Relaxed crystal structures

ZrTi3N (Pm-3m), relaxed in r2SCAN:
{"group": "Pm-3m", "cell": {"a": 4.239}, "sites": [["Zr", "1a", 0, 0, 0], ["Ti", "3c", 0, 0.5, 0.5], ["N", "1b", 0.5, 0.5, 0.5]]}

GaTi3N2 (P63/mmc), relaxed in r2SCAN:
{"group": "P6_3/mmc", "cell": {"a": 2.998, "c": 18.119}, "sites": [["Ga", "2b", 0, 0, 0.25], ["Ti", "2a", 0, 0, 0], ["Ti", "4f", "1/3", "2/3", 0.1308], ["N", "4f", "1/3", "2/3", 0.5687]]}
